Relaxed structures from a DFT study of the reaction O-Sn(OMe)3* + H2O → O-Sn(OH)(OMe)2* + MeOH (co-reactant's ligand exchange; following O-H* + Sn(OMe)4 → O-Sn(OMe)3* + MeOH; the grafted Sn is bonded to one O and one OH of the surface) on amorphous InGaZnO4 with 6.9 OH per nm²

They can include metastable forms and reference structures, such as a clean host or a free molecule. Learned potentials proposed many of the starting structures, and made any amorphous part.

A slab (C3Ga12H24In12O59SnZn12), relaxed in r2SCAN+rVV10 with the first 49 atoms held:
123
Lattice="10.829 0 0 0.3179 10.7511 0 0 0 30" pbc="T T F"
H 6.159 1.301 6.038
H 9.985 6.903 6
O 6.706 1.677 6.732
H 1.832 8.44 6.737
O 10.09 6.826 6.95
O 8.868 9.608 7.05
H 6.772 5.285 7.134
O 2.513 8.651 7.381
H 3.297 10.146 7.561
Zn 3.717 7.121 7.902
Zn 6.086 3.032 8.03
O 6.423 4.947 7.963
O 2.601 5.678 8.016
In 7.698 0.346 8.124
Zn 0.766 6.134 8.088
Ga 9.493 8.29 8.071
O 3.888 10.652 8.162
O 5.386 7.717 8.442
O 4.489 2.702 9.114
O 0.259 7.92 9.051
O 1.716 3.176 9.243
Zn 1.709 9.127 9.236
Ga 4.83 9.322 9.173
O 7.258 2.042 9.269
In 2.622 1.39 9.402
H 9.552 5.044 9.396
O 10.501 5.272 9.447
O 8.415 7.617 9.45
O 6.345 10.305 9.376
In 3.377 4.463 9.578
In 6.727 6.307 9.645
O 9.246 10.39 9.787
O 0.994 0.127 9.881
O 3.435 8.628 10.243
In 5.629 1.426 10.6
O 8.09 4.944 10.619
O 4.987 5.459 10.582
Ga 10.218 0.599 10.681
O 9.913 2.411 10.734
Zn 8.079 2.971 10.749
In 10.23 7.105 10.838
In 7.68 9.351 10.783
In 0.573 3.853 10.89
O 3.678 0.929 11.12
O 2.184 5.177 11.183
Zn 4.381 7.154 11.381
O 6.286 7.765 11.385
O 6.467 2.804 11.964
Zn 2.419 8.978 11.968
O 0.573 8.499 11.89
O 6.6 0.1 11.982
O 10.411 5.507 12.197
O 1.516 2.381 12.305
Zn 5.719 4.61 12.266
O 8.786 8.313 12.348
Ga 8.683 4.959 12.464
O 10.027 0.341 12.553
Ga 2.916 1.253 12.801
O 3.273 7.363 12.881
Ga 10.241 9.309 13.075
In 2.272 5.453 13.239
O 7.166 5.723 13.19
Ga 7.156 7.574 13.163
O 8.878 3.306 13.269
O 2.915 10.226 13.297
In 6.528 1.312 13.591
In 10.721 2.218 13.643
O 4.231 4.673 13.576
O 4.366 1.685 13.908
O 5.877 8.654 14.045
Zn 4.028 8.655 14.124
O 1.033 4.09 14.596
O 1.218 6.696 14.621
Ga 4.692 3.327 14.683
O 1.393 1.339 14.935
O 6.513 3.014 14.902
O 10.67 9.552 14.862
Zn 1.707 10.224 14.86
O 8.123 7.886 14.964
Ga 8.313 3.468 15.138
H 1.759 7.389 15.058
O 7.264 0.102 15.155
O 9.222 5.073 15.357
O 9.506 2.099 15.478
Ga 6.9 9.199 15.471
O 2.739 8.704 15.588
Zn 9.106 0.245 15.688
Ga 0.245 5.493 15.674
Ga 8.546 6.593 16.172
In 1.672 2.827 16.314
O 3.775 3.451 16.316
H 3.782 0.386 16.517
H 2.954 8.785 16.523
H 3.759 4.355 16.655
Zn 10.757 8.663 16.722
O 10.263 6.882 16.819
H 10.116 2.266 17.033
O 1.29 4.791 17.148
O 6.155 8.855 17.097
H 6.91 3.04 17.168
O 7.711 3.576 17.216
O 7.214 6.126 17.311
H 7.396 4.503 17.412
O 10.05 10.357 17.413
H 6.638 6.886 17.488
C 3.557 0.531 17.581
O 2.32 1.215 17.746
O 10.846 2.303 17.711
H 6.444 9.483 17.766
H 4.357 1.129 18.026
H 0.786 4.794 17.969
O 1.512 9.213 17.988
H 3.854 10.306 18.07
Sn 0.492 0.402 18.291
H 1.578 7.364 18.901
H 3.115 8.259 18.913
C 2.027 8.355 19.011
H 1.798 8.746 20.004
O 0.511 0.423 20.243
H 1.736 2.096 20.554
H 10.822 2.384 20.756
C 0.794 1.652 20.899
H 0.888 1.441 21.966

A slab (C3Ga12H24In12O59SnZn12), relaxed in r2SCAN+rVV10 with the first 49 atoms held:
123
Lattice="10.829 0 0 0.3179 10.7511 0 0 0 30" pbc="T T F"
H 6.159 1.301 6.038
H 9.985 6.903 6
O 6.706 1.677 6.732
H 1.832 8.44 6.737
O 10.09 6.826 6.95
O 8.868 9.608 7.05
H 6.772 5.285 7.134
O 2.513 8.651 7.381
H 3.297 10.146 7.561
Zn 3.717 7.121 7.902
Zn 6.086 3.032 8.03
O 6.423 4.947 7.963
O 2.601 5.678 8.016
In 7.698 0.346 8.124
Zn 0.766 6.134 8.088
Ga 9.493 8.29 8.071
O 3.888 10.652 8.162
O 5.386 7.717 8.442
O 4.489 2.702 9.114
O 0.259 7.92 9.051
O 1.716 3.176 9.243
Zn 1.709 9.127 9.236
Ga 4.83 9.322 9.173
O 7.258 2.042 9.269
In 2.622 1.39 9.402
H 9.552 5.044 9.396
O 10.501 5.272 9.447
O 8.415 7.617 9.45
O 6.345 10.305 9.376
In 3.377 4.463 9.578
In 6.727 6.307 9.645
O 9.246 10.39 9.787
O 0.994 0.127 9.881
O 3.435 8.628 10.243
In 5.629 1.426 10.6
O 8.09 4.944 10.619
O 4.987 5.459 10.582
Ga 10.218 0.599 10.681
O 9.913 2.411 10.734
Zn 8.079 2.971 10.749
In 10.23 7.105 10.838
In 7.68 9.351 10.783
In 0.573 3.853 10.89
O 3.678 0.929 11.12
O 2.184 5.177 11.183
Zn 4.381 7.154 11.381
O 6.286 7.765 11.385
O 6.467 2.804 11.964
Zn 2.419 8.978 11.968
O 0.568 8.509 11.882
O 6.59 0.099 11.973
O 10.42 5.53 12.202
O 1.53 2.392 12.33
Zn 5.687 4.595 12.281
Ga 8.684 5.001 12.417
O 8.779 8.31 12.357
O 10.032 0.348 12.554
Ga 2.925 1.251 12.797
O 3.258 7.354 12.88
Ga 10.238 9.315 13.074
O 8.92 3.339 13.186
O 7.164 5.707 13.189
Ga 7.149 7.564 13.175
In 2.249 5.438 13.258
O 2.897 10.232 13.307
In 6.475 1.297 13.595
O 4.205 4.638 13.581
In 10.745 2.207 13.672
O 4.362 1.688 13.91
O 5.856 8.641 14.037
Zn 4.01 8.653 14.12
O 0.943 4.076 14.617
Ga 4.664 3.322 14.742
O 1.194 6.653 14.661
O 6.506 3.021 14.947
Ga 8.28 3.46 14.946
O 10.662 9.54 14.859
Zn 1.701 10.211 14.886
O 1.339 1.323 15.018
O 8.074 7.83 14.986
O 7.269 0.068 15.082
H 1.714 7.363 15.092
O 9.419 2.105 15.444
Ga 6.889 9.189 15.458
O 9.089 4.98 15.557
O 2.747 8.676 15.602
Zn 9.081 0.241 15.671
Ga 0.166 5.472 15.716
O 3.724 3.399 16.323
Ga 8.433 6.558 16.268
In 1.661 2.845 16.375
H 2.943 8.82 16.535
H 4.135 6.499 16.597
H 3.652 0.245 16.676
H 3.912 4.294 16.727
Zn 10.682 8.655 16.724
O 10.184 6.874 16.808
H 10.061 2.256 16.963
O 4.477 5.765 17.117
O 6.133 9.019 17.105
O 1.19 4.785 17.184
H 5.456 5.915 17.191
O 7.061 6.405 17.435
O 9.966 10.348 17.399
H 6.75 7.311 17.621
C 3.479 0.559 17.712
O 10.75 2.297 17.683
H 6.355 9.768 17.667
O 2.239 1.245 17.839
O 1.447 9.229 17.941
H 4.286 1.237 18.001
H 0.684 4.773 18.003
Sn 0.401 0.405 18.289
H 3.823 10.428 18.356
H 1.583 7.359 18.81
H 3.084 8.303 18.846
C 1.994 8.362 18.946
H 1.75 8.722 19.947
O 0.346 0.38 20.238
H 1.51 2.074 20.655
H 10.581 2.319 20.758
C 0.561 1.603 20.934
H 0.593 1.37 22

A slab (C2Ga12H20In12O58SnZn12), relaxed in r2SCAN+rVV10 with the first 49 atoms held:
117
Lattice="10.829 0 0 0.3179 10.7511 0 0 0 30" pbc="T T F"
H 6.159 1.301 6.038
H 9.985 6.903 6
O 6.706 1.677 6.732
H 1.832 8.44 6.737
O 10.09 6.826 6.95
O 8.868 9.608 7.05
H 6.772 5.285 7.134
O 2.513 8.651 7.381
H 3.297 10.146 7.561
Zn 3.717 7.121 7.902
Zn 6.086 3.032 8.03
O 6.423 4.947 7.963
O 2.601 5.678 8.016
In 7.698 0.346 8.124
Zn 0.766 6.134 8.088
Ga 9.493 8.29 8.071
O 3.888 10.652 8.162
O 5.386 7.717 8.442
O 4.489 2.702 9.114
O 0.259 7.92 9.051
O 1.716 3.176 9.243
Zn 1.709 9.127 9.236
Ga 4.83 9.322 9.173
O 7.258 2.042 9.269
In 2.622 1.39 9.402
H 9.552 5.044 9.396
O 10.501 5.272 9.447
O 8.415 7.617 9.45
O 6.345 10.305 9.376
In 3.377 4.463 9.578
In 6.727 6.307 9.645
O 9.246 10.39 9.787
O 0.994 0.127 9.881
O 3.435 8.628 10.243
In 5.629 1.426 10.6
O 8.09 4.944 10.619
O 4.987 5.459 10.582
Ga 10.218 0.599 10.681
O 9.913 2.411 10.734
Zn 8.079 2.971 10.749
In 10.23 7.105 10.838
In 7.68 9.351 10.783
In 0.573 3.853 10.89
O 3.678 0.929 11.12
O 2.184 5.177 11.183
Zn 4.381 7.154 11.381
O 6.286 7.765 11.385
O 6.467 2.804 11.964
Zn 2.419 8.978 11.968
O 0.567 8.51 11.881
O 6.592 0.101 11.973
O 10.423 5.528 12.202
O 1.528 2.391 12.322
Zn 5.694 4.6 12.273
Ga 8.685 5.003 12.419
O 8.778 8.307 12.357
O 10.026 0.345 12.551
Ga 2.919 1.248 12.798
O 3.253 7.352 12.875
Ga 10.234 9.31 13.072
O 8.915 3.334 13.179
O 7.164 5.706 13.187
Ga 7.146 7.565 13.182
In 2.245 5.446 13.254
O 2.9 10.23 13.306
In 6.466 1.285 13.601
In 10.731 2.2 13.65
O 4.213 4.661 13.588
O 4.351 1.702 13.921
O 5.848 8.645 14.027
Zn 4.002 8.622 14.147
O 0.952 4.079 14.616
O 1.179 6.667 14.644
Ga 4.686 3.339 14.725
O 6.512 3.013 14.949
Ga 8.286 3.464 14.943
O 10.652 9.548 14.856
Zn 1.695 10.214 14.878
O 1.338 1.328 14.986
O 8.071 7.829 14.991
O 7.244 0.058 15.097
H 1.711 7.368 15.08
O 9.419 2.102 15.441
O 9.113 4.985 15.517
Ga 6.866 9.171 15.468
O 2.71 8.684 15.594
Zn 9.059 0.239 15.664
Ga 0.165 5.485 15.703
In 1.622 2.837 16.35
O 3.725 3.416 16.32
Ga 8.41 6.536 16.268
H 2.928 8.767 16.529
H 3.66 0.313 16.574
Zn 10.662 8.649 16.703
H 3.845 4.243 16.802
O 10.173 6.866 16.809
H 10.043 2.256 16.973
O 6.052 8.961 17.076
O 1.225 4.794 17.171
O 7.037 6.213 17.367
O 9.953 10.344 17.391
H 6.543 7.039 17.49
C 3.462 0.528 17.63
O 10.74 2.296 17.687
H 6.362 9.607 17.718
O 2.225 1.222 17.783
H 4.27 1.158 18.008
H 0.724 4.809 17.994
O 1.443 9.217 17.959
H 3.771 10.338 18.181
Sn 0.393 0.394 18.275
H 2.06 7.384 18.653
C 1.761 8.354 19.058
H 2.583 8.768 19.645
H 0.9 8.214 19.717
O 0.333 0.349 20.226
H 0.121 1.21 20.598

A slab (C2Ga12H20In12O58SnZn12), relaxed in r2SCAN+rVV10 with the first 49 atoms held:
117
Lattice="10.829 0 0 0.3179 10.7511 0 0 0 30" pbc="T T F"
H 6.159 1.301 6.038
H 9.985 6.903 6
O 6.706 1.677 6.732
H 1.832 8.44 6.737
O 10.09 6.826 6.95
O 8.868 9.608 7.05
H 6.772 5.285 7.134
O 2.513 8.651 7.381
H 3.297 10.146 7.561
Zn 3.717 7.121 7.902
Zn 6.086 3.032 8.03
O 6.423 4.947 7.963
O 2.601 5.678 8.016
In 7.698 0.346 8.124
Zn 0.766 6.134 8.088
Ga 9.493 8.29 8.071
O 3.888 10.652 8.162
O 5.386 7.717 8.442
O 4.489 2.702 9.114
O 0.259 7.92 9.051
O 1.716 3.176 9.243
Zn 1.709 9.127 9.236
Ga 4.83 9.322 9.173
O 7.258 2.042 9.269
In 2.622 1.39 9.402
H 9.552 5.044 9.396
O 10.501 5.272 9.447
O 8.415 7.617 9.45
O 6.345 10.305 9.376
In 3.377 4.463 9.578
In 6.727 6.307 9.645
O 9.246 10.39 9.787
O 0.994 0.127 9.881
O 3.435 8.628 10.243
In 5.629 1.426 10.6
O 8.09 4.944 10.619
O 4.987 5.459 10.582
Ga 10.218 0.599 10.681
O 9.913 2.411 10.734
Zn 8.079 2.971 10.749
In 10.23 7.105 10.838
In 7.68 9.351 10.783
In 0.573 3.853 10.89
O 3.678 0.929 11.12
O 2.184 5.177 11.183
Zn 4.381 7.154 11.381
O 6.286 7.765 11.385
O 6.467 2.804 11.964
Zn 2.419 8.978 11.968
O 0.567 8.51 11.88
O 6.593 0.101 11.973
O 10.422 5.527 12.202
O 1.527 2.39 12.32
Zn 5.694 4.599 12.273
Ga 8.685 5.002 12.419
O 8.777 8.307 12.357
O 10.027 0.345 12.551
Ga 2.919 1.248 12.798
O 3.253 7.352 12.876
Ga 10.233 9.31 13.072
O 8.915 3.333 13.179
O 7.164 5.706 13.186
Ga 7.145 7.565 13.182
In 2.245 5.447 13.254
O 2.9 10.23 13.306
In 6.466 1.285 13.601
In 10.732 2.201 13.649
O 4.213 4.661 13.588
O 4.352 1.703 13.921
O 5.846 8.647 14.026
Zn 3.999 8.62 14.151
O 0.953 4.079 14.615
O 1.178 6.666 14.643
Ga 4.687 3.339 14.725
O 6.513 3.013 14.949
Ga 8.286 3.464 14.943
O 10.65 9.547 14.855
Zn 1.692 10.216 14.873
O 1.34 1.329 14.984
O 8.068 7.829 14.99
O 7.244 0.058 15.097
H 1.707 7.371 15.078
O 9.419 2.101 15.441
O 9.114 4.986 15.513
Ga 6.864 9.172 15.468
O 2.702 8.683 15.593
Zn 9.058 0.238 15.666
Ga 0.164 5.485 15.702
In 1.623 2.837 16.349
O 3.725 3.417 16.32
Ga 8.409 6.536 16.266
H 2.907 8.767 16.532
H 3.662 0.304 16.58
Zn 10.665 8.648 16.704
H 3.846 4.243 16.802
O 10.171 6.866 16.809
H 10.045 2.253 16.973
O 6.052 8.958 17.075
O 1.224 4.794 17.169
O 7.034 6.204 17.36
O 9.957 10.343 17.391
H 6.539 7.027 17.489
C 3.466 0.53 17.634
O 10.743 2.293 17.686
H 6.354 9.608 17.716
O 2.227 1.221 17.784
H 4.272 1.167 18.005
H 0.724 4.81 17.992
O 1.448 9.215 17.961
H 3.778 10.346 18.196
Sn 0.396 0.393 18.276
H 2.065 7.384 18.667
C 1.75 8.352 19.066
H 0.876 8.206 19.706
H 2.557 8.773 19.671
O 0.335 0.35 20.227
H 0.166 1.22 20.6

A slab (C2Ga12H20In12O58SnZn12), relaxed in r2SCAN+rVV10 with the first 49 atoms held:
117
Lattice="10.829 0 0 0.3179 10.7511 0 0 0 30" pbc="T T F"
H 6.159 1.301 6.038
H 9.985 6.903 6
O 6.706 1.677 6.732
H 1.832 8.44 6.737
O 10.09 6.826 6.95
O 8.868 9.608 7.05
H 6.772 5.285 7.134
O 2.513 8.651 7.381
H 3.297 10.146 7.561
Zn 3.717 7.121 7.902
Zn 6.086 3.032 8.03
O 6.423 4.947 7.963
O 2.601 5.678 8.016
In 7.698 0.346 8.124
Zn 0.766 6.134 8.088
Ga 9.493 8.29 8.071
O 3.888 10.652 8.162
O 5.386 7.717 8.442
O 4.489 2.702 9.114
O 0.259 7.92 9.051
O 1.716 3.176 9.243
Zn 1.709 9.127 9.236
Ga 4.83 9.322 9.173
O 7.258 2.042 9.269
In 2.622 1.39 9.402
H 9.552 5.044 9.396
O 10.501 5.272 9.447
O 8.415 7.617 9.45
O 6.345 10.305 9.376
In 3.377 4.463 9.578
In 6.727 6.307 9.645
O 9.246 10.39 9.787
O 0.994 0.127 9.881
O 3.435 8.628 10.243
In 5.629 1.426 10.6
O 8.09 4.944 10.619
O 4.987 5.459 10.582
Ga 10.218 0.599 10.681
O 9.913 2.411 10.734
Zn 8.079 2.971 10.749
In 10.23 7.105 10.838
In 7.68 9.351 10.783
In 0.573 3.853 10.89
O 3.678 0.929 11.12
O 2.184 5.177 11.183
Zn 4.381 7.154 11.381
O 6.286 7.765 11.385
O 6.467 2.804 11.964
Zn 2.419 8.978 11.968
O 0.567 8.51 11.88
O 6.592 0.101 11.973
O 10.423 5.528 12.202
O 1.527 2.391 12.32
Zn 5.694 4.599 12.274
Ga 8.685 5.003 12.418
O 8.778 8.307 12.357
O 10.026 0.345 12.551
Ga 2.918 1.248 12.798
O 3.253 7.352 12.875
Ga 10.234 9.31 13.071
O 8.916 3.335 13.179
O 7.164 5.706 13.188
Ga 7.146 7.564 13.182
In 2.245 5.445 13.254
O 2.9 10.23 13.306
In 6.466 1.285 13.601
In 10.732 2.2 13.649
O 4.213 4.661 13.59
O 4.352 1.703 13.92
O 5.846 8.643 14.028
Zn 4 8.621 14.149
O 0.951 4.08 14.616
O 1.178 6.666 14.642
Ga 4.686 3.338 14.726
O 6.513 3.015 14.947
Ga 8.287 3.464 14.943
O 10.652 9.548 14.855
Zn 1.695 10.216 14.877
O 1.343 1.329 14.985
O 8.071 7.828 14.991
O 7.241 0.056 15.098
H 1.709 7.37 15.077
O 9.419 2.098 15.437
O 9.113 4.984 15.519
Ga 6.864 9.169 15.469
O 2.706 8.684 15.593
Zn 9.055 0.236 15.664
Ga 0.165 5.486 15.704
O 3.723 3.415 16.321
Ga 8.411 6.536 16.27
In 1.62 2.837 16.352
H 2.917 8.765 16.531
H 3.664 0.318 16.577
Zn 10.665 8.65 16.701
H 3.845 4.24 16.805
O 10.175 6.867 16.808
H 10.042 2.251 16.964
O 6.053 8.956 17.078
O 1.225 4.794 17.172
O 7.041 6.215 17.372
O 9.951 10.343 17.39
H 6.548 7.041 17.494
C 3.46 0.526 17.634
O 10.735 2.293 17.682
H 6.359 9.605 17.718
O 2.222 1.217 17.783
H 4.264 1.154 18.022
H 0.724 4.815 17.995
O 1.447 9.219 17.962
H 3.765 10.332 18.178
Sn 0.391 0.394 18.275
H 2.061 7.389 18.673
C 1.73 8.353 19.069
H 0.843 8.198 19.689
H 2.519 8.776 19.695
O 0.335 0.353 20.226
H 10.784 1.157 20.592

A slab (C2Ga12H20In12O58SnZn12), relaxed in r2SCAN+rVV10 with the first 49 atoms held:
117
Lattice="10.829 0 0 0.3179 10.7511 0 0 0 30" pbc="T T F"
H 6.159 1.301 6.038
H 9.985 6.903 6
O 6.706 1.677 6.732
H 1.832 8.44 6.737
O 10.09 6.826 6.95
O 8.868 9.608 7.05
H 6.772 5.285 7.134
O 2.513 8.651 7.381
H 3.297 10.146 7.561
Zn 3.717 7.121 7.902
Zn 6.086 3.032 8.03
O 6.423 4.947 7.963
O 2.601 5.678 8.016
In 7.698 0.346 8.124
Zn 0.766 6.134 8.088
Ga 9.493 8.29 8.071
O 3.888 10.652 8.162
O 5.386 7.717 8.442
O 4.489 2.702 9.114
O 0.259 7.92 9.051
O 1.716 3.176 9.243
Zn 1.709 9.127 9.236
Ga 4.83 9.322 9.173
O 7.258 2.042 9.269
In 2.622 1.39 9.402
H 9.552 5.044 9.396
O 10.501 5.272 9.447
O 8.415 7.617 9.45
O 6.345 10.305 9.376
In 3.377 4.463 9.578
In 6.727 6.307 9.645
O 9.246 10.39 9.787
O 0.994 0.127 9.881
O 3.435 8.628 10.243
In 5.629 1.426 10.6
O 8.09 4.944 10.619
O 4.987 5.459 10.582
Ga 10.218 0.599 10.681
O 9.913 2.411 10.734
Zn 8.079 2.971 10.749
In 10.23 7.105 10.838
In 7.68 9.351 10.783
In 0.573 3.853 10.89
O 3.678 0.929 11.12
O 2.184 5.177 11.183
Zn 4.381 7.154 11.381
O 6.286 7.765 11.385
O 6.467 2.804 11.964
Zn 2.419 8.978 11.968
O 0.567 8.511 11.88
O 6.594 0.102 11.972
O 10.422 5.528 12.201
O 1.527 2.39 12.32
Zn 5.694 4.599 12.273
Ga 8.685 5.003 12.419
O 8.777 8.307 12.357
O 10.026 0.345 12.551
Ga 2.918 1.248 12.798
O 3.253 7.352 12.876
Ga 10.233 9.31 13.072
O 8.915 3.333 13.178
O 7.164 5.707 13.186
Ga 7.145 7.566 13.182
In 2.245 5.446 13.254
O 2.9 10.23 13.306
In 6.466 1.285 13.601
In 10.731 2.201 13.648
O 4.213 4.661 13.588
O 4.351 1.703 13.92
O 5.846 8.648 14.025
Zn 4 8.62 14.15
O 0.953 4.08 14.614
O 1.177 6.667 14.642
Ga 4.687 3.339 14.726
O 6.513 3.013 14.948
Ga 8.286 3.464 14.943
O 10.65 9.548 14.855
Zn 1.693 10.216 14.875
O 1.342 1.33 14.981
O 8.067 7.83 14.992
O 7.242 0.059 15.1
H 1.707 7.371 15.077
O 9.419 2.101 15.439
O 9.114 4.985 15.513
Ga 6.862 9.172 15.469
O 2.704 8.684 15.594
Zn 9.057 0.238 15.665
Ga 0.164 5.485 15.702
In 1.622 2.836 16.349
O 3.725 3.414 16.32
Ga 8.41 6.536 16.267
H 2.912 8.765 16.533
H 3.67 0.314 16.58
Zn 10.663 8.648 16.702
H 3.848 4.24 16.804
O 10.172 6.866 16.808
H 10.044 2.253 16.973
O 6.043 8.955 17.072
O 1.224 4.794 17.169
O 7.036 6.204 17.363
O 9.955 10.343 17.39
H 6.539 7.027 17.488
C 3.464 0.528 17.635
O 10.741 2.293 17.686
H 6.341 9.604 17.716
O 2.225 1.219 17.78
H 4.267 1.158 18.022
H 0.725 4.812 17.993
O 1.447 9.214 17.96
H 3.769 10.337 18.185
Sn 0.395 0.392 18.275
H 2.118 7.404 18.67
C 1.736 8.349 19.067
H 0.839 8.149 19.658
H 2.489 8.798 19.719
O 0.338 0.346 20.226
H 0.117 1.204 20.6

A slab (C2Ga12H20In12O58SnZn12), relaxed in r2SCAN+rVV10 with the first 49 atoms held:
117
Lattice="10.829 0 0 0.3179 10.7511 0 0 0 30" pbc="T T F"
H 6.159 1.301 6.038
H 9.985 6.903 6
O 6.706 1.677 6.732
H 1.832 8.44 6.737
O 10.09 6.826 6.95
O 8.868 9.608 7.05
H 6.772 5.285 7.134
O 2.513 8.651 7.381
H 3.297 10.146 7.561
Zn 3.717 7.121 7.902
Zn 6.086 3.032 8.03
O 6.423 4.947 7.963
O 2.601 5.678 8.016
In 7.698 0.346 8.124
Zn 0.766 6.134 8.088
Ga 9.493 8.29 8.071
O 3.888 10.652 8.162
O 5.386 7.717 8.442
O 4.489 2.702 9.114
O 0.259 7.92 9.051
O 1.716 3.176 9.243
Zn 1.709 9.127 9.236
Ga 4.83 9.322 9.173
O 7.258 2.042 9.269
In 2.622 1.39 9.402
H 9.552 5.044 9.396
O 10.501 5.272 9.447
O 8.415 7.617 9.45
O 6.345 10.305 9.376
In 3.377 4.463 9.578
In 6.727 6.307 9.645
O 9.246 10.39 9.787
O 0.994 0.127 9.881
O 3.435 8.628 10.243
In 5.629 1.426 10.6
O 8.09 4.944 10.619
O 4.987 5.459 10.582
Ga 10.218 0.599 10.681
O 9.913 2.411 10.734
Zn 8.079 2.971 10.749
In 10.23 7.105 10.838
In 7.68 9.351 10.783
In 0.573 3.853 10.89
O 3.678 0.929 11.12
O 2.184 5.177 11.183
Zn 4.381 7.154 11.381
O 6.286 7.765 11.385
O 6.467 2.804 11.964
Zn 2.419 8.978 11.968
O 0.566 8.509 11.882
O 6.599 0.108 11.971
O 10.433 5.539 12.207
Zn 5.693 4.598 12.278
O 1.52 2.393 12.357
Ga 8.692 5.014 12.411
O 8.782 8.312 12.372
O 10.026 0.342 12.552
Ga 2.911 1.239 12.79
O 3.233 7.343 12.856
Ga 10.254 9.312 13.09
O 8.926 3.351 13.162
O 7.17 5.71 13.188
Ga 7.151 7.569 13.177
In 2.226 5.446 13.258
O 2.851 10.241 13.319
In 6.444 1.279 13.608
O 4.2 4.667 13.585
In 10.724 2.173 13.678
O 4.329 1.704 13.921
O 5.84 8.667 13.955
Zn 3.998 8.627 14.091
O 0.937 4.083 14.639
Ga 4.663 3.341 14.722
O 1.208 6.672 14.689
O 6.489 3.026 14.928
Ga 8.259 3.483 14.908
O 10.657 9.55 14.881
O 8.009 7.838 15.027
Zn 1.734 10.195 14.982
O 7.165 0.052 15.132
O 1.267 1.305 15.1
H 1.764 7.335 15.149
O 9.334 2.064 15.378
O 9.097 4.98 15.531
Ga 6.774 9.165 15.458
O 2.826 8.682 15.621
Zn 8.995 0.203 15.655
Ga 10.984 5.494 15.725
O 3.721 3.448 16.329
Ga 8.384 6.532 16.279
In 1.625 2.864 16.38
H 3.317 8.804 16.441
H 9.969 2.29 16.788
H 3.823 4.305 16.761
O 10.143 6.875 16.81
Zn 10.596 8.671 16.75
O 5.778 8.932 16.964
O 1.233 4.829 17.196
O 7.017 6.226 17.393
O 9.824 10.366 17.421
H 6.472 7.024 17.459
O 10.619 2.366 17.556
H 5.947 9.626 17.607
O 2.165 1.283 17.899
O 1.315 9.375 17.883
H 0.726 4.844 18.015
Sn 0.253 0.514 18.247
H 2.451 7.722 18.325
H 3.31 9.277 18.472
C 2.355 8.765 18.636
H 2.653 1.503 18.698
H 2.128 8.794 19.706
O 0.268 0.619 20.2
H 9.155 1.236 20.686
H 9.732 10.228 20.713
C 9.88 0.447 20.917
H 10.115 0.5 21.982
